Relaxed structures: P2/c GdTaO4(11-1) on Cmc21 Ag2GeS3(100)

2 cells of GdTaO4(11-1) on 2 of Ag2GeS3(100), with [101] along [010]; the film is strained by +0.7% and −4.5% in the plane and +1.6% along its normal. The learned potential PET-MAD placed the film on the substrate, for up to three pairs of terminations. DFT then relaxed up to 6 Å on each side of the interface, with the rest of the substrate held and the rest of the film rigid, and the same atoms of each slab alone.

The interface (32 Ag, 24 Gd, 16 Ge, 96 O, 48 S and 24 Ta atoms), relaxed in r2SCAN+rVV10:
240
Lattice="0 6.995 0 -12.8606 0 0 0 0 56" pbc="T T F"
S -12.127 2.043 7.203
S -5.697 2.043 7.203
S -8.917 4.957 7.198
S -2.487 4.957 7.198
Ag -6.638 4.227 7.846
Ag -0.207 4.227 7.846
Ag -9.844 2.766 7.851
Ag -3.414 2.766 7.851
Ge -12.65 1.108 9.084
Ge -6.219 1.108 9.084
Ge -9.436 5.888 9.082
Ge -3.006 5.888 9.082
S -11.761 6.005 9.149
S -5.331 6.005 9.149
S -8.545 0.989 9.156
S -2.115 0.989 9.156
Ag -9.642 2.52 10.932
Ag -3.212 2.52 10.932
Ag -12.854 4.477 10.933
Ag -6.423 4.477 10.933
S -8.899 4.892 10.949
S -2.469 4.892 10.949
S -12.116 2.107 10.95
S -5.685 2.107 10.95
S -8.93 1.36 13.118
S -2.5 1.36 13.118
S -12.146 5.635 13.118
S -5.715 5.635 13.118
Ag -6.439 1.037 13.163
Ag -0.008 1.037 13.163
Ag -9.654 5.958 13.163
Ag -3.224 5.958 13.163
Ge -9.464 2.377 14.964
Ge -3.034 2.377 14.964
S -11.8 2.51 14.964
S -5.37 2.51 14.964
S -8.585 4.485 14.964
S -2.155 4.485 14.964
Ge -12.679 4.618 14.964
Ge -6.249 4.618 14.964
Ag -6.439 1.037 16.766
Ag -0.008 1.037 16.766
S -8.93 1.36 16.81
S -2.5 1.36 16.81
S -12.146 5.635 16.81
S -5.715 5.635 16.81
Ag -9.654 5.958 16.766
Ag -3.224 5.958 16.766
S -12.146 2.138 18.973
S -5.715 2.138 18.973
Ag -9.654 2.46 19.017
Ag -3.224 2.46 19.017
Ag -6.439 4.535 19.017
Ag -0.008 4.535 19.017
S -8.93 4.857 18.973
S -2.5 4.857 18.973
S -8.585 0.988 20.819
S -2.155 0.988 20.819
Ge -12.679 1.121 20.819
Ge -6.249 1.121 20.819
Ge -9.464 5.875 20.819
Ge -3.034 5.875 20.819
S -11.8 6.007 20.819
S -5.37 6.007 20.819
Ag -9.654 2.46 22.621
Ag -3.224 2.46 22.621
Ag -6.439 4.535 22.621
Ag -0.008 4.535 22.621
S -12.146 2.138 22.665
S -5.715 2.138 22.665
S -8.93 4.857 22.665
S -2.5 4.857 22.665
Ag -6.521 0.838 24.733
S -2.346 1.404 24.741
S -8.99 1.239 24.761
Ag -12.706 0.994 24.901
S -5.624 5.515 24.875
S -12.103 5.561 24.905
Ag -3.151 6.041 24.87
Ag -9.608 5.81 24.967
S -5.3 2.318 26.495
Ge -2.953 2.451 26.545
S -8.498 4.284 26.644
Ge -9.412 2.185 26.672
Ge -6.187 4.385 26.657
S -2.132 4.572 26.714
S -11.737 2.48 26.773
Ge -12.658 4.575 26.775
Ag -0.213 0.741 28.001
Ag -6.298 0.668 28.101
Ag -3.539 6.453 28.101
Ag -9.542 5.772 28.338
S -8.77 1.16 28.448
S -2.449 1.585 28.446
S -5.586 5.227 28.564
S -12.039 5.623 28.605
O -6.865 0.413 30.502
O -0.697 3.659 30.561
O -9.625 4.994 30.645
O -1.055 6.994 30.826
O -7.396 3.417 30.88
O -3.572 1.371 31.002
O -10.16 2.176 31.228
O -3.692 5.567 31.216
Ta -12.792 5.206 31.417
Gd -9.288 0.072 31.588
Gd -2.842 3.461 31.627
Gd -5.961 5.308 31.628
O -11.504 6.693 31.558
Ta -6.266 1.726 31.714
Gd -12.401 1.825 31.657
Ta -9.054 3.626 31.735
Ta -2.668 0.036 31.841
O -5.079 3.241 31.792
O -11.803 4.018 32.486
O -1.409 5.262 32.613
O -5.464 0.34 32.682
O -7.906 1.735 32.662
O -1.562 1.844 32.745
O -7.999 5.414 32.685
O -9.387 3.663 33.735
O -2.969 0.106 33.807
O -9.656 0.067 33.914
O -11.937 1.521 33.922
O -3.188 3.59 33.952
O -5.564 4.99 33.981
O -5.915 2.258 34.547
Ta -8.398 5.387 34.641
O -12.348 5.759 34.59
Ta -1.961 1.876 34.679
Gd -11.45 3.661 34.801
Gd -5.043 0.125 34.877
Gd -8.172 1.934 34.919
Gd -1.721 5.406 34.916
Ta -11.239 0.176 35.041
Ta -4.803 3.667 35.043
O -0.836 3.295 35.112
O -7.306 6.812 35.129
O -1.167 0.544 35.724
O -7.644 4.048 35.722
O -10.018 5.463 35.748
O -3.588 1.942 35.762
O -10.214 1.93 35.942
O -3.784 5.428 35.942
O -11.598 0.224 37.01
O -5.168 3.722 37.01
O -5.377 0.212 37.194
O -7.76 1.626 37.226
O -11.807 3.71 37.194
O -1.329 5.123 37.226
O -1.657 2.334 37.845
O -8.087 5.832 37.845
Ta -10.571 1.957 37.903
Ta -4.141 5.455 37.903
Gd -0.801 0.253 38.066
Gd -3.897 1.993 38.115
Gd -7.232 3.751 38.066
Gd -10.328 5.491 38.115
Ta -6.99 0.289 38.276
O -9.473 3.409 38.334
Ta -0.56 3.787 38.276
O -3.042 6.906 38.334
O -9.8 0.621 38.953
O -12.183 2.036 38.985
O -3.37 4.119 38.953
O -5.753 5.533 38.985
O -5.961 2.022 39.17
O -12.391 5.52 39.17
O -7.345 0.317 40.238
O -0.915 3.814 40.238
O -1.124 0.304 40.422
O -7.554 3.802 40.422
O -3.506 1.718 40.454
O -9.937 5.216 40.454
Ta -6.318 2.049 41.131
O -10.264 2.427 41.073
Ta -12.748 5.547 41.131
O -3.834 5.924 41.073
Gd -9.409 0.345 41.294
Gd -12.505 2.086 41.343
Gd -2.979 3.843 41.294
Gd -6.074 5.583 41.343
Ta -2.737 0.382 41.504
Ta -9.167 3.879 41.504
O -11.65 0.004 41.563
O -5.22 3.501 41.563
O -5.547 0.714 42.181
O -7.93 2.128 42.213
O -11.977 4.211 42.181
O -1.5 5.625 42.213
O -1.708 2.115 42.398
O -8.138 5.612 42.398
O -3.092 0.409 43.466
O -9.522 3.906 43.466
O -9.731 0.397 43.651
O -12.114 1.811 43.682
O -3.301 3.894 43.651
O -5.684 5.308 43.682
O -6.03 2.521 44.277
O -12.461 6.019 44.277
Ta -2.062 2.183 44.359
Ta -8.492 5.68 44.359
Gd -5.143 0.416 44.462
Gd -11.573 3.913 44.462
Gd -8.278 2.199 44.569
Gd -1.848 5.696 44.569
Ta -11.358 0.455 44.738
Ta -4.927 3.953 44.738
O -7.383 0.103 44.802
O -0.952 3.601 44.802
O -1.334 0.834 45.435
O -7.765 4.331 45.435
O -3.658 2.271 45.451
O -10.088 5.768 45.451
O -10.343 2.191 45.633
O -3.912 5.689 45.633
O -11.753 0.433 46.676
O -5.4 0.628 46.694
O -5.323 3.931 46.676
O -11.83 4.125 46.694
O -7.914 1.941 46.794
O -1.484 5.438 46.794
Ta -10.62 2.262 47.63
Ta -4.189 5.759 47.63
Gd -0.921 0.547 47.683
Gd -4.001 2.348 47.746
O -1.792 2.637 47.696
Gd -7.351 4.045 47.683
Gd -10.431 5.845 47.746
O -8.222 6.135 47.696
Ta -6.949 0.637 47.757
Ta -0.519 4.134 47.757
O -3.151 0.255 48.19
O -9.581 3.753 48.19
O -12.299 2.392 48.496
O -5.868 5.889 48.496
O -9.949 0.879 48.595
O -3.519 4.377 48.595
O -6.282 2.002 48.86
O -12.713 5.499 48.86

The strained slab of P2/c GdTaO4(11-1) alone (24 Gd, 96 O and 24 Ta atoms), relaxed in r2SCAN+rVV10:
144
Lattice="0 6.995 0 -12.8606 0 0 0 0 32" pbc="T T F"
O -6.984 0.344 6.798
O -0.554 3.841 6.798
O -3.323 1.457 7.054
O -9.754 4.954 7.054
O -7.409 3.453 7.155
O -0.979 6.95 7.154
O -10.114 2.118 7.468
O -3.684 5.615 7.468
Gd -9.253 0.018 7.896
Ta -6.32 1.723 7.891
Gd -12.361 1.82 7.949
O -5.05 3.21 7.943
Gd -2.822 3.515 7.896
Ta -12.75 5.22 7.891
Gd -5.931 5.318 7.949
O -11.48 6.708 7.943
Ta -2.643 0.101 8.042
Ta -9.074 3.599 8.042
O -5.367 0.428 8.872
O -11.797 3.926 8.872
O -7.87 1.731 8.957
O -1.534 1.901 9.001
O -1.44 5.228 8.957
O -7.964 5.399 9.001
O -2.941 0.158 10.043
O -9.371 3.656 10.043
O -9.625 0.078 10.223
O -11.936 1.513 10.23
O -3.194 3.575 10.223
O -5.505 5.01 10.23
Ta -1.95 1.892 10.941
O -5.901 2.269 10.852
Ta -8.381 5.39 10.941
O -12.332 5.767 10.852
Gd -5.011 0.153 11.123
Gd -11.441 3.65 11.123
Gd -8.149 1.935 11.213
Gd -1.719 5.432 11.213
Ta -11.22 0.176 11.334
Ta -4.79 3.673 11.334
O -0.837 3.313 11.403
O -7.268 6.811 11.403
O -1.173 0.559 12.01
O -3.574 1.962 12.046
O -7.603 4.056 12.01
O -10.004 5.459 12.046
O -10.198 1.941 12.232
O -3.768 5.438 12.232
O -11.582 0.235 13.3
O -5.152 3.732 13.3
O -5.361 0.223 13.485
O -7.743 1.636 13.516
O -11.791 3.72 13.485
O -1.313 5.134 13.516
O -1.641 2.345 14.135
O -8.071 5.842 14.135
Ta -10.555 1.968 14.193
Ta -4.124 5.465 14.193
Gd -0.785 0.264 14.356
Gd -3.881 2.004 14.405
Gd -7.216 3.761 14.356
Gd -10.311 5.501 14.405
Ta -6.974 0.3 14.566
O -9.457 3.419 14.625
Ta -0.544 3.797 14.566
O -3.026 6.917 14.625
O -9.784 0.632 15.243
O -3.353 4.129 15.243
O -12.167 2.046 15.275
O -5.737 5.544 15.275
O -5.945 2.033 15.46
O -12.375 5.53 15.46
O -7.329 0.327 16.528
O -0.898 3.825 16.528
O -1.107 0.315 16.713
O -3.49 1.729 16.744
O -7.538 3.813 16.713
O -9.921 5.226 16.744
Ta -6.301 2.06 17.422
O -10.248 2.437 17.363
Ta -12.732 5.557 17.422
O -3.818 5.935 17.363
Gd -9.393 0.356 17.584
Gd -12.488 2.096 17.634
Gd -2.962 3.854 17.584
Gd -6.058 5.594 17.634
Ta -2.721 0.392 17.794
Ta -9.151 3.89 17.794
O -11.634 0.014 17.853
O -5.203 3.512 17.853
O -5.531 0.724 18.472
O -7.914 2.138 18.503
O -11.961 4.222 18.472
O -1.484 5.636 18.503
O -1.692 2.125 18.688
O -8.122 5.623 18.688
O -3.076 0.419 19.756
O -9.506 3.917 19.756
O -9.715 0.407 19.941
O -3.285 3.905 19.941
O -12.098 1.821 19.972
O -5.667 5.319 19.972
Ta -2.045 2.193 20.649
O -6.014 2.532 20.568
Ta -8.476 5.691 20.649
O -12.444 6.029 20.568
Gd -5.127 0.426 20.752
Gd -11.557 3.924 20.752
Gd -8.262 2.209 20.859
Gd -1.832 5.707 20.859
Ta -11.341 0.466 21.028
Ta -4.911 3.963 21.028
O -7.366 0.114 21.093
O -0.936 3.611 21.093
O -1.318 0.844 21.725
O -3.642 2.281 21.741
O -7.748 4.342 21.725
O -10.072 5.779 21.741
O -10.326 2.202 21.923
O -3.896 5.699 21.923
O -11.737 0.444 22.966
O -5.384 0.638 22.984
O -5.307 3.941 22.966
O -11.814 4.136 22.984
O -7.898 1.951 23.084
O -1.468 5.449 23.084
Ta -10.604 2.272 23.921
Ta -4.173 5.77 23.921
Ta -6.933 0.647 24.048
Gd -0.904 0.558 23.973
Gd -3.985 2.358 24.037
O -1.776 2.647 23.987
Gd -7.335 4.055 23.973
Ta -0.503 4.145 24.048
Gd -10.415 5.856 24.037
O -8.206 6.145 23.987
O -3.134 0.266 24.48
O -9.565 3.763 24.48
O -12.282 2.403 24.787
O -5.852 5.9 24.787
O -9.933 0.89 24.885
O -3.503 4.387 24.885
O -6.266 2.012 25.15
O -12.697 5.51 25.15
